Relaxed structures from a DFT study of an O vacancy holding one H in amorphous In-Ga-Zn oxide (In:Ga:Zn = 2:3:1)

They can include metastable forms and reference structures, such as a clean host or a free molecule. Learned potentials proposed many of the starting structures, and made any amorphous part.

A periodic cell (Ga36HIn24O101Zn12, charge +1), relaxed in r2SCAN:
174
Lattice="13.0351 0 0 0 13.0351 0 0 0 13.0351" pbc="T T T"
Ga 1.699 1.084 0.038
O 4.327 7.243 0.018
O 5.587 9.877 0.239
Ga 5.571 3.304 0.26
O 0.686 7.963 0.262
O 3.529 0.896 0.359
O 6.835 4.614 0.42
Ga 3.597 5.594 0.519
O 11.377 7.027 0.647
Ga 0.14 6.173 0.723
O 8.404 0.099 0.852
O 8.504 10.23 0.879
In 6.807 11.565 0.907
O 12.529 4.337 1.088
O 7.909 7.474 1.119
Ga 4.367 8.759 1.214
Zn 9.636 6.655 1.342
In 0.256 11.101 1.301
Ga 12.046 1.276 1.437
O 9.581 4.756 1.439
O 1.974 5.565 1.434
O 0.794 1.715 1.533
O 11.488 9.817 1.45
In 9.995 11.643 1.462
O 11.819 12.536 1.762
Ga 4.307 1.093 2.03
O 5.489 2.561 1.964
In 6.474 6.156 1.963
O 5.802 12.953 2.047
Zn 7.239 1.316 2.101
O 4.546 5.436 2.102
In 1.219 3.649 2.208
O 5.763 8.202 2.523
O 3.014 8.668 2.486
O 10.972 2.173 2.608
In 7.856 8.951 2.727
In 11.121 4.251 2.773
O 0.013 6.766 2.77
In 11.665 8.259 2.84
O 2.949 2.732 2.958
In 2.048 6.988 3.134
O 9.663 7.736 3.139
O 7.273 10.92 3.058
Zn 4.492 3.912 3.229
O 1.13 11.222 3.153
O 8.144 2.314 3.407
O 9.552 12.735 3.389
O 3.745 0.235 3.574
O 7.406 5.565 3.682
Ga 9.743 1.506 3.804
O 13.001 4.04 3.817
Zn 5.37 12.076 3.891
In 2.663 10.098 4.043
Ga 8.227 11.905 4.294
Ga 2.702 1.493 4.362
Zn 7.251 3.739 4.418
Zn 5.502 8.683 4.468
O 12.121 9.356 4.531
O 4.616 10.405 4.459
O 0.954 0.974 4.596
O 10.228 4.858 4.607
O 2.301 5.625 4.694
Ga 0.571 12.23 4.658
In 8.87 6.545 4.779
O 5.319 3.705 4.896
O 7.512 8.602 4.857
O 6.848 12.872 4.99
O 2.037 8.315 5.076
Ga 0.565 5.099 5.161
O 11.874 12.203 5.247
O 9.26 10.738 5.365
O 10.355 1.97 5.497
Ga 11.113 10.57 5.482
O 5.09 7.289 5.747
O 1.831 11.257 5.71
O 2.841 2.288 6.006
H 10.222 7.495 6.05
Ga 9.927 3.703 6.071
O 12.841 6.541 6.091
Zn 0.659 2.107 6.175
O 8.091 3.779 6.191
In 0.238 8.633 6.151
Ga 4.204 3.526 6.29
In 3.144 6.896 6.287
Ga 7.975 9.688 6.284
Zn 11.104 0.493 6.565
O 0.429 3.978 6.62
O 8.075 6.697 6.724
O 6.581 10.787 6.781
Ga 6.295 12.652 6.752
O 4.46 12.833 6.782
Ga 3.104 11.557 7.005
Ga 6.295 6.96 7.098
O 11.761 9.923 7.13
O 3.368 4.935 7.205
O 12.665 1.111 7.435
O 10.763 4.595 7.534
Ga 9.527 7.481 7.649
O 5.018 2.746 7.744
Ga 12.107 5.887 7.661
O 7.108 0.887 7.788
O 8.98 9.336 7.832
O 3.662 9.991 7.839
O 9.887 12.577 7.798
In 7.069 3.184 7.858
O 1.09 8.552 8.053
O 5.976 5.509 8.183
O 6.319 8.49 8.206
Ga 5.465 10.11 8.213
Zn 10.316 10.793 8.21
In 3.733 1.233 8.345
In 1.673 4.183 8.274
O 3.503 7.246 8.352
O 2.494 12.55 8.429
O 9.227 2.39 8.453
O 11.223 7.332 8.478
Ga 8.725 0.653 8.613
O 1.881 2.21 8.766
O 0.339 5.608 9.003
Ga 4.25 5.62 8.98
Ga 0.293 1.336 9.1
Ga 2.704 8.764 9.16
In 12.528 9.087 9.217
O 5.865 11.611 9.185
In 10.605 3.519 9.368
O 8.761 7.047 9.381
Zn 7.719 8.789 9.508
O 7.22 3.765 9.835
O 2.944 4.568 9.905
O 11.368 10.682 9.893
O 12.245 2.475 10.053
Ga 2.112 11.867 10.068
O 1.607 10.099 10.197
O 0.56 12.898 10.164
In 7.168 5.806 10.254
O 8.205 0.367 10.455
O 4.012 1.704 10.477
O 4.354 9.25 10.507
Ga 7.028 11.892 10.517
O 5.069 6 10.625
Ga 0.706 6.462 10.622
O 2.104 7.672 10.748
In 10.364 6.735 10.795
O 8.043 10.343 10.76
O 11.078 4.773 10.896
O 12.319 7.737 10.893
Zn 7.269 2.287 10.968
Ga 3.069 3.201 11.117
O 6.775 7.889 11.136
Zn 9.918 10.475 11.159
Ga 4.913 7.675 11.297
O 3.494 12.1 11.254
In 12.385 12.008 11.495
Ga 4.614 0.559 11.832
O 8.676 5.863 11.81
O 1.525 2.527 11.927
O 10.073 8.658 11.91
Ga 4.351 10.562 11.894
In 12.543 3.512 11.966
O 0.623 5.351 12.039
Ga 1.623 9.027 12.03
O 5.912 12.127 12.004
O 8.835 2.806 12.055
In 9.569 0.935 12.338
O 6.001 1.813 12.316
O 12.976 10.142 12.337
O 10.444 12.026 12.251
In 7.993 8.735 12.509
O 3.949 4.005 12.649
O 11.532 1.691 12.73
Ga 11.887 8.618 12.797
Ga 8.651 4.402 12.936
O 0.895 12.507 12.886
O 3.019 9.781 12.986

A periodic cell (Ga36HIn24O101Zn12, charge +1), relaxed in HSE06:
174
Lattice="13.0351 0 0 0 13.0351 0 0 0 13.0351" pbc="T T T"
Ga 1.689 1.088 0.037
O 4.32 7.253 0.029
O 0.66 7.949 0.219
Ga 5.561 3.317 0.266
O 5.53 9.919 0.276
O 3.518 0.885 0.354
O 6.83 4.613 0.456
Ga 3.598 5.604 0.533
O 11.361 7.027 0.636
Ga 0.124 6.178 0.717
O 8.417 0.09 0.841
O 8.501 10.237 0.85
In 6.807 11.561 0.899
O 12.523 4.348 1.089
O 7.908 7.476 1.127
Ga 4.355 8.758 1.233
In 0.234 11.123 1.303
Ga 12.034 1.286 1.43
O 9.588 4.754 1.438
O 1.972 5.574 1.435
Zn 9.636 6.65 1.368
O 11.491 9.825 1.45
In 9.98 11.654 1.446
O 0.778 1.734 1.518
O 11.795 12.547 1.745
Ga 4.328 1.067 2.002
O 5.473 2.548 1.954
In 6.478 6.157 1.986
O 5.821 12.944 2.046
Zn 7.248 1.315 2.1
O 4.563 5.428 2.096
In 1.202 3.664 2.197
O 5.769 8.195 2.522
O 3.014 8.653 2.509
O 10.981 2.174 2.627
O 0.009 6.813 2.737
In 7.852 8.944 2.725
In 11.115 4.241 2.771
In 11.656 8.282 2.838
O 2.915 2.769 2.959
O 7.31 10.908 3.035
In 2.022 6.993 3.132
O 9.666 7.753 3.137
O 1.121 11.213 3.15
Zn 4.481 3.9 3.223
O 8.145 2.31 3.413
O 9.546 12.736 3.382
O 3.748 0.262 3.551
O 7.432 5.584 3.689
Ga 9.741 1.502 3.806
O 12.998 4.089 3.796
Zn 5.356 12.089 3.896
In 2.649 10.09 4.049
Ga 2.698 1.513 4.333
Ga 8.231 11.895 4.284
Zn 7.26 3.751 4.434
O 4.601 10.407 4.418
Zn 5.508 8.696 4.465
O 12.117 9.342 4.537
O 0.97 0.972 4.611
O 10.214 4.85 4.594
O 2.299 5.655 4.692
Ga 0.588 12.233 4.658
In 8.889 6.559 4.784
O 5.323 3.73 4.887
O 7.517 8.62 4.852
O 6.849 12.845 4.989
O 2.028 8.324 5.095
Ga 0.584 5.089 5.165
O 11.895 12.189 5.253
O 9.269 10.75 5.371
O 10.341 1.959 5.5
Ga 11.12 10.566 5.478
O 1.863 11.279 5.699
O 5.09 7.319 5.765
O 2.873 2.288 5.981
Ga 9.929 3.697 6.05
H 10.215 7.484 6.015
O 12.845 6.527 6.083
Zn 0.731 2.085 6.229
O 8.099 3.763 6.216
In 0.223 8.608 6.151
Ga 4.226 3.526 6.288
In 3.157 6.895 6.276
Ga 7.984 9.697 6.278
Zn 11.125 0.491 6.561
O 0.471 3.974 6.617
O 8.071 6.712 6.723
O 6.583 10.779 6.782
Ga 6.307 12.643 6.756
O 4.477 12.827 6.806
Ga 3.11 11.565 7.016
Ga 6.296 6.982 7.11
O 11.748 9.906 7.118
O 3.386 4.936 7.196
O 12.668 1.119 7.452
O 10.794 4.557 7.51
Ga 12.114 5.869 7.644
O 5.046 2.723 7.721
Ga 9.51 7.479 7.657
O 7.144 0.869 7.779
O 8.979 9.329 7.823
O 9.913 12.585 7.816
In 7.094 3.139 7.871
O 3.662 10.005 7.86
O 1.059 8.577 8.056
O 5.97 5.55 8.202
O 6.311 8.499 8.231
Ga 5.465 10.117 8.217
Zn 10.32 10.794 8.202
In 3.744 1.243 8.346
In 1.699 4.2 8.272
O 3.464 7.246 8.341
O 11.216 7.313 8.427
O 2.511 12.564 8.437
O 9.219 2.387 8.53
Ga 8.744 0.642 8.633
O 1.885 2.214 8.709
O 0.336 5.593 8.995
Ga 4.251 5.648 8.987
Ga 0.318 1.329 9.107
Ga 2.676 8.763 9.16
In 12.472 9.038 9.19
O 5.892 11.603 9.188
In 10.668 3.499 9.33
O 8.768 7.042 9.398
Zn 7.718 8.787 9.523
O 7.168 3.763 9.828
O 2.97 4.553 9.893
O 11.368 10.649 9.887
O 12.277 2.47 10.061
Ga 2.135 11.865 10.066
In 7.159 5.798 10.241
O 1.632 10.107 10.21
O 0.576 12.889 10.167
O 8.213 0.356 10.463
O 3.989 1.694 10.474
O 4.345 9.241 10.544
Ga 7.032 11.884 10.534
O 5.075 6.024 10.628
Ga 0.674 6.457 10.618
O 2.059 7.672 10.726
In 10.342 6.699 10.825
O 8.053 10.342 10.762
O 11.065 4.75 10.873
O 12.275 7.71 10.864
Zn 7.274 2.292 10.973
Ga 3.079 3.205 11.127
O 6.791 7.892 11.165
Zn 9.922 10.48 11.171
Ga 4.936 7.685 11.323
O 3.504 12.094 11.266
In 12.404 11.968 11.467
Ga 4.614 0.558 11.829
O 8.656 5.832 11.803
O 1.53 2.531 11.926
O 10.076 8.651 11.907
Ga 4.308 10.546 11.923
In 12.536 3.514 11.967
O 0.595 5.345 12.031
Ga 1.609 9.025 12.012
O 5.931 12.148 12.012
O 8.792 2.784 12.111
O 10.472 12.046 12.227
In 9.574 0.935 12.332
O 5.968 1.84 12.3
O 12.968 10.137 12.341
In 8.029 8.716 12.515
O 3.948 4.024 12.649
O 11.502 1.736 12.745
Ga 11.882 8.613 12.796
O 0.864 12.519 12.892
Ga 8.633 4.394 12.957
O 2.979 9.767 13.001

A periodic cell (Ga36HIn24O101Zn12, charge +1), relaxed in r2SCAN:
174
Lattice="13.0351 0 0 0 13.0351 0 0 0 13.0351" pbc="T T T"
Ga 8.613 4.397 0.021
O 0.675 7.82 0.143
Ga 5.597 3.29 0.244
O 11.345 6.74 0.234
O 3.549 0.918 0.345
O 5.456 9.947 0.274
Ga 3.655 5.592 0.385
O 6.783 4.663 0.485
Ga 0.144 6.017 0.468
O 12.531 4.201 0.918
O 8.378 10.23 0.904
In 6.723 11.588 0.948
O 8.336 0.111 0.973
O 1.973 5.436 1.164
O 8.026 7.482 1.249
Ga 4.343 8.779 1.256
In 0.428 11.024 1.313
Ga 12.056 1.131 1.396
Zn 9.799 6.684 1.423
O 0.795 1.59 1.488
O 9.583 4.778 1.521
In 9.854 11.694 1.732
O 11.87 12.377 1.723
O 11.953 9.203 1.799
O 5.45 2.619 1.963
In 1.22 3.554 2.015
In 6.42 6.242 1.956
Ga 4.252 1.153 2.05
Zn 7.18 1.342 2.13
O 4.411 5.576 2.107
H 11.176 9.709 2.13
O 5.731 13.001 2.077
O 10.934 2.093 2.49
O 5.788 8.26 2.501
O 2.984 8.614 2.522
O 0.106 6.489 2.601
In 11.175 4.165 2.702
In 7.972 9.055 2.762
O 2.926 2.722 2.879
In 2.202 6.783 2.87
O 7.166 10.974 3.111
Zn 4.416 3.988 3.18
O 9.834 7.548 3.25
O 1.119 11.134 3.228
O 8.11 2.418 3.361
O 9.404 12.88 3.55
O 3.656 0.267 3.572
In 11.896 7.722 3.589
O 0.027 3.884 3.706
O 7.197 5.528 3.701
Ga 9.696 1.621 3.793
Zn 5.222 12.098 3.922
In 2.586 9.975 4.185
Ga 2.599 1.523 4.327
Zn 7.115 3.681 4.42
O 4.552 10.377 4.447
Ga 10.769 10.803 4.36
Ga 8.021 12.025 4.369
O 10.213 4.825 4.547
Zn 5.572 8.745 4.456
O 0.87 0.967 4.569
O 2.412 5.625 4.574
In 8.744 6.396 4.675
Ga 0.551 12.203 4.705
O 5.217 3.655 4.839
O 7.61 8.599 4.838
O 11.874 9.326 4.806
Ga 0.66 5.103 4.909
O 6.638 12.977 5.047
O 11.805 12.143 5.107
O 1.886 8.316 5.268
O 9.154 10.94 5.394
O 10.372 2.001 5.466
O 12.688 6.546 5.542
O 5.178 7.345 5.76
O 1.835 11.305 5.765
O 2.699 2.4 5.931
Ga 9.858 3.688 6.026
Zn 0.52 2.208 6.07
O 8.024 3.833 6.166
Ga 4.135 3.532 6.254
In 3.182 6.98 6.269
Ga 8.058 9.736 6.282
In 0.053 8.717 6.436
Zn 11.081 0.384 6.455
O 0.387 4.156 6.503
O 8.309 6.803 6.69
O 6.56 10.76 6.712
Ga 6.24 12.644 6.84
O 4.403 12.836 6.896
Ga 6.424 7 7.076
Ga 3.042 11.559 7.113
O 3.37 4.994 7.153
Ga 12.16 5.77 7.248
O 12.617 1.134 7.336
O 10.736 4.576 7.421
O 11.367 7.421 7.618
O 12.22 10.23 7.563
O 4.964 2.773 7.713
O 7.081 0.907 7.827
Ga 9.593 7.524 7.83
O 9.103 9.372 7.805
O 9.878 12.624 7.785
In 7.035 3.196 7.87
O 3.688 9.991 7.887
O 6.101 5.534 8.139
Zn 10.534 10.884 8.09
In 1.675 4.19 8.206
O 1.151 8.385 8.207
O 6.451 8.493 8.225
Ga 5.511 10.083 8.178
O 3.673 7.266 8.336
In 3.708 1.236 8.389
O 9.164 2.441 8.45
O 2.418 12.552 8.529
Ga 8.728 0.68 8.616
O 1.849 2.216 8.706
O 0.256 5.592 8.782
Ga 4.327 5.609 8.927
Ga 0.282 1.264 9.003
O 5.979 11.585 9.131
In 10.653 3.542 9.242
Ga 2.764 8.698 9.169
In 12.73 9.417 9.401
O 8.969 7.09 9.528
Zn 7.819 8.844 9.551
O 3 4.54 9.816
O 12.264 2.469 9.926
O 7.169 3.777 9.862
O 11.343 10.896 10.058
Ga 2.028 11.922 10.197
O 0.489 12.955 10.247
In 7.236 5.812 10.286
O 1.593 10.12 10.3
Ga 0.63 6.504 10.376
O 8.226 0.385 10.475
O 4.004 1.686 10.479
O 4.332 9.242 10.541
Ga 7.064 11.88 10.534
O 5.122 6.007 10.588
O 12.24 7.733 10.633
O 2.094 7.63 10.715
O 8.065 10.332 10.814
O 10.96 4.635 10.917
Zn 7.332 2.292 10.974
Ga 3.073 3.206 11.074
In 10.441 6.641 11.166
O 6.828 7.888 11.152
Ga 4.967 7.679 11.273
Zn 9.94 10.47 11.257
O 3.503 12.103 11.278
In 12.257 12.158 11.663
Ga 4.652 0.559 11.84
In 12.529 3.409 11.839
O 0.55 5.3 11.757
O 1.551 2.527 11.932
O 8.623 5.848 11.914
Ga 4.253 10.543 11.936
Ga 1.594 8.962 12.009
O 5.944 12.153 11.997
O 10.12 8.701 12.105
O 8.772 2.771 12.241
O 6.026 1.816 12.304
In 9.494 0.876 12.416
O 12.88 10.12 12.464
O 10.325 11.977 12.464
O 11.586 1.462 12.626
O 4.011 4.004 12.568
In 8.02 8.703 12.576
O 0.992 12.42 12.841
Ga 1.731 1.031 13.017
O 4.367 7.273 13.03
Ga 11.917 8.541 12.956
O 2.902 9.768 13.029

A periodic cell (Ga36HIn24O101Zn12, charge +1), relaxed in HSE06:
174
Lattice="13.0351 0 0 0 13.0351 0 0 0 13.0351" pbc="T T T"
Ga 8.607 4.39 0.022
O 4.357 7.278 0.003
O 2.86 9.75 0.004
O 0.645 7.812 0.121
Ga 5.592 3.303 0.236
O 11.328 6.741 0.226
O 3.536 0.907 0.331
O 5.398 9.991 0.301
Ga 3.655 5.597 0.404
O 6.787 4.663 0.498
Ga 0.13 6.019 0.465
O 12.531 4.221 0.93
O 8.358 10.233 0.881
In 6.723 11.593 0.925
O 8.36 0.102 0.966
O 1.973 5.451 1.181
O 8.026 7.488 1.253
Ga 4.34 8.773 1.27
In 0.391 11.056 1.324
Ga 12.044 1.155 1.398
Zn 9.792 6.674 1.427
O 0.783 1.619 1.48
O 9.593 4.771 1.51
O 11.845 12.405 1.724
O 11.929 9.213 1.79
In 9.842 11.702 1.759
O 5.44 2.607 1.941
Ga 4.268 1.135 2.018
In 1.206 3.572 2.024
In 6.43 6.237 1.966
Zn 7.195 1.337 2.131
O 4.439 5.562 2.098
H 11.151 9.709 2.116
O 5.748 12.999 2.061
O 10.945 2.105 2.528
O 5.795 8.251 2.491
O 2.992 8.597 2.539
O 0.099 6.535 2.595
In 11.165 4.166 2.709
In 7.958 9.065 2.745
O 2.906 2.744 2.873
In 2.172 6.792 2.873
O 7.18 10.978 3.092
Zn 4.42 3.968 3.169
O 1.113 11.126 3.224
O 9.843 7.537 3.252
O 8.106 2.419 3.369
O 3.664 0.282 3.54
In 11.887 7.748 3.572
O 9.387 12.896 3.557
O 0.018 3.941 3.692
O 7.219 5.538 3.7
Ga 9.689 1.627 3.807
Zn 5.217 12.098 3.907
In 2.579 9.973 4.183
Ga 2.604 1.531 4.298
Zn 7.127 3.693 4.44
Zn 5.574 8.747 4.447
O 4.542 10.373 4.409
Ga 10.774 10.803 4.363
Ga 8.019 12.016 4.364
O 10.197 4.825 4.548
O 0.892 0.962 4.582
O 2.399 5.66 4.576
In 8.752 6.409 4.67
Ga 0.561 12.203 4.703
O 5.223 3.678 4.834
O 7.617 8.615 4.817
O 11.873 9.32 4.807
Ga 0.664 5.105 4.933
O 6.632 12.954 5.043
O 11.818 12.137 5.103
O 1.9 8.335 5.293
O 9.155 10.94 5.388
O 10.35 1.998 5.481
O 12.699 6.545 5.574
O 5.179 7.362 5.769
O 1.86 11.319 5.751
O 2.736 2.387 5.908
Ga 9.86 3.691 6.025
Zn 0.6 2.179 6.129
O 8.03 3.816 6.195
Ga 4.155 3.526 6.252
In 3.193 6.977 6.261
Ga 8.061 9.738 6.271
In 0.056 8.694 6.431
Zn 11.098 0.39 6.457
O 0.422 4.144 6.509
O 8.302 6.82 6.672
O 6.564 10.757 6.708
Ga 6.247 12.641 6.837
O 4.415 12.828 6.925
O 3.386 4.989 7.143
Ga 6.422 7.011 7.081
Ga 3.045 11.56 7.117
Ga 12.163 5.765 7.265
O 12.629 1.126 7.355
O 10.765 4.541 7.42
O 11.343 7.393 7.629
O 12.214 10.187 7.556
O 4.986 2.748 7.697
O 7.117 0.889 7.812
Ga 9.576 7.523 7.833
O 9.097 9.364 7.79
O 9.908 12.622 7.801
In 7.052 3.156 7.882
O 3.689 10.001 7.906
O 6.102 5.558 8.148
Zn 10.541 10.87 8.084
In 1.7 4.208 8.207
O 1.148 8.385 8.202
O 6.443 8.502 8.23
Ga 5.512 10.091 8.17
O 3.651 7.255 8.327
In 3.706 1.243 8.384
O 9.165 2.43 8.516
O 2.422 12.558 8.525
Ga 8.749 0.664 8.627
O 1.845 2.221 8.651
O 0.27 5.584 8.783
Ga 4.339 5.62 8.929
Ga 0.293 1.268 9.018
O 6.001 11.572 9.132
In 10.683 3.523 9.235
Ga 2.754 8.684 9.17
In 12.729 9.386 9.386
O 8.951 7.085 9.528
Zn 7.805 8.84 9.561
O 3.03 4.52 9.805
O 12.278 2.466 9.942
O 7.147 3.776 9.852
O 11.357 10.854 10.055
Ga 2.04 11.913 10.182
In 7.233 5.803 10.278
O 1.572 10.123 10.299
O 0.505 12.952 10.253
Ga 0.607 6.496 10.382
O 8.235 0.373 10.474
O 3.974 1.669 10.472
Ga 7.068 11.878 10.541
O 5.134 6.024 10.586
O 12.216 7.715 10.612
O 4.304 9.223 10.568
O 2.058 7.633 10.706
O 8.073 10.333 10.81
O 10.967 4.634 10.893
Zn 7.343 2.29 10.971
Ga 3.082 3.205 11.083
In 10.434 6.626 11.163
O 6.833 7.894 11.181
Ga 4.979 7.681 11.294
Zn 9.939 10.485 11.264
O 3.501 12.086 11.282
In 12.284 12.096 11.629
Ga 4.648 0.555 11.831
In 12.52 3.416 11.849
O 0.538 5.295 11.762
O 1.551 2.532 11.924
O 8.621 5.826 11.896
Ga 1.572 8.955 12.005
Ga 4.197 10.518 11.957
O 5.964 12.182 11.997
O 10.124 8.701 12.099
O 5.994 1.846 12.271
O 8.75 2.755 12.265
In 9.514 0.882 12.42
O 10.364 12.008 12.432
O 12.876 10.118 12.485
O 4.008 4.022 12.566
In 8.048 8.692 12.575
O 11.555 1.542 12.66
O 0.956 12.441 12.861
Ga 1.716 1.043 13.018
Ga 11.902 8.539 12.96

A periodic cell (Ga36HIn24O101Zn12, charge +1), relaxed in r2SCAN:
174
Lattice="13.0351 0 0 0 13.0351 0 0 0 13.0351" pbc="T T T"
O 2.502 10.033 0.015
O 4.29 7.296 0.07
O 0.466 8.011 0.158
Ga 5.598 3.265 0.307
O 11.23 6.887 0.265
O 3.578 0.944 0.371
O 5.209 9.977 0.444
O 6.863 4.573 0.455
Ga 3.6 5.609 0.517
Ga 0.046 6.175 0.544
O 8.408 10.157 0.942
O 8.192 12.975 0.873
O 12.519 4.317 0.965
In 6.702 11.478 0.96
In 0.776 11.11 1.098
H 10.192 1.053 1.231
O 7.971 7.413 1.196
Ga 11.97 1.184 1.348
O 1.928 5.592 1.322
Zn 9.714 6.588 1.425
In 10.05 11.607 1.433
O 12.044 12.352 1.436
O 0.755 1.663 1.451
O 9.615 4.683 1.514
Ga 4.45 8.622 1.457
O 11.2 9.659 1.561
O 5.528 2.542 2.012
In 1.229 3.611 2.017
In 6.509 6.079 1.969
Ga 4.313 1.097 2.068
Zn 7.235 1.204 2.1
O 4.545 5.441 2.09
O 5.736 12.893 2.118
O 2.968 8.591 2.526
O 12.924 6.783 2.568
O 5.841 8.114 2.614
O 11.3 2.134 2.827
O 2.946 2.722 2.847
In 11.223 4.219 2.796
In 7.941 8.918 2.774
In 11.636 8.284 3.021
In 1.91 6.927 3.106
O 1.139 11.114 3.141
Zn 4.441 3.943 3.248
O 7.242 10.841 3.151
O 9.68 7.564 3.254
O 9.612 12.663 3.342
O 8.216 2.221 3.352
O 3.704 0.236 3.596
Ga 9.845 1.45 3.73
O 0.122 4.097 3.692
O 7.302 5.377 3.7
Zn 5.323 12.052 3.926
In 2.616 10 4.153
Ga 2.647 1.526 4.285
Ga 8.24 11.904 4.273
Zn 7.195 3.508 4.399
O 4.588 10.35 4.439
O 0.926 0.963 4.535
Zn 5.575 8.716 4.541
O 10.247 4.8 4.631
O 2.486 5.573 4.594
Ga 0.6 12.212 4.604
In 8.755 6.317 4.749
O 12.048 9.271 4.721
O 5.285 3.587 4.882
O 7.573 8.525 4.896
O 6.851 12.862 4.988
Ga 0.818 4.928 5.124
O 1.927 8.234 5.124
O 11.888 12.224 5.166
O 9.29 10.732 5.355
O 10.264 1.887 5.494
Ga 11.148 10.633 5.569
O 1.854 11.3 5.722
O 5.169 7.296 5.798
O 2.763 2.367 5.897
O 12.972 6.37 5.864
Ga 9.866 3.602 6.058
Zn 0.689 2.017 6.182
O 8.034 3.807 6.173
Ga 4.168 3.503 6.287
In 3.185 6.905 6.259
In 0.056 8.425 6.328
Ga 8.031 9.685 6.274
Zn 11.075 0.46 6.55
O 0.428 3.911 6.604
O 8.271 6.75 6.742
O 6.578 10.741 6.71
Ga 6.292 12.634 6.75
O 4.449 12.802 6.839
Ga 6.405 6.983 7.119
Ga 3.053 11.559 7.091
O 3.358 4.949 7.186
O 11.81 10.099 7.23
O 12.661 1.021 7.392
Ga 12.127 5.679 7.376
O 10.733 4.471 7.484
O 11.292 7.345 7.578
O 9.762 12.589 7.711
O 7.046 0.921 7.765
O 4.975 2.763 7.761
O 9.002 9.323 7.84
In 7.032 3.209 7.88
Ga 9.538 7.484 7.878
O 3.679 9.979 7.874
O 1.082 8.613 8.1
O 6.048 5.537 8.185
Ga 5.497 10.108 8.164
Zn 10.264 10.857 8.248
In 1.67 4.135 8.299
O 3.511 7.261 8.346
O 6.356 8.476 8.27
In 3.8 1.174 8.427
O 9.163 2.391 8.484
O 2.486 12.53 8.541
Ga 8.647 0.648 8.618
O 1.927 2.145 8.666
O 0.298 5.601 8.822
Ga 0.315 1.311 9.033
Ga 4.277 5.649 8.953
O 5.947 11.593 9.126
Ga 2.7 8.767 9.174
In 12.647 9.472 9.269
In 10.598 3.492 9.352
O 8.894 7.084 9.561
Zn 7.718 8.819 9.595
O 12.43 2.681 9.841
O 7.162 3.781 9.874
O 3.004 4.556 9.864
O 11.298 10.887 9.895
O 0.395 12.905 10.143
O 1.519 10.17 10.208
Ga 1.99 11.968 10.222
In 7.18 5.806 10.347
O 8.126 0.367 10.44
Ga 0.573 6.541 10.401
O 4.063 1.702 10.51
O 12.179 7.757 10.472
O 5.069 6.065 10.614
Ga 6.987 11.869 10.566
O 1.982 7.718 10.704
O 4.199 9.264 10.69
O 8.018 10.332 10.807
O 10.984 4.677 10.947
Zn 7.308 2.251 10.954
Ga 3.179 3.242 11.117
Zn 9.906 10.547 11.126
In 10.444 6.679 11.154
O 6.766 7.908 11.227
O 3.508 12.127 11.245
Ga 4.905 7.713 11.358
In 12.264 12.382 11.753
Ga 4.668 0.542 11.872
O 1.616 2.637 11.927
In 12.602 3.497 11.852
O 0.521 5.435 11.853
O 8.633 5.869 11.923
O 10.089 8.759 11.919
Ga 1.384 9.067 11.93
O 8.866 2.811 12.048
O 5.891 12.09 12.044
Ga 4.051 10.564 12.075
O 6.046 1.808 12.336
O 10.282 12.043 12.294
O 12.771 10.27 12.357
O 11.778 1.516 12.455
In 9.498 0.959 12.557
O 4.025 4.04 12.644
In 8.091 8.665 12.559
O 1.15 12.548 12.649
Ga 1.763 1.164 13.03
Ga 8.678 4.36 12.997
Ga 11.717 8.778 12.987
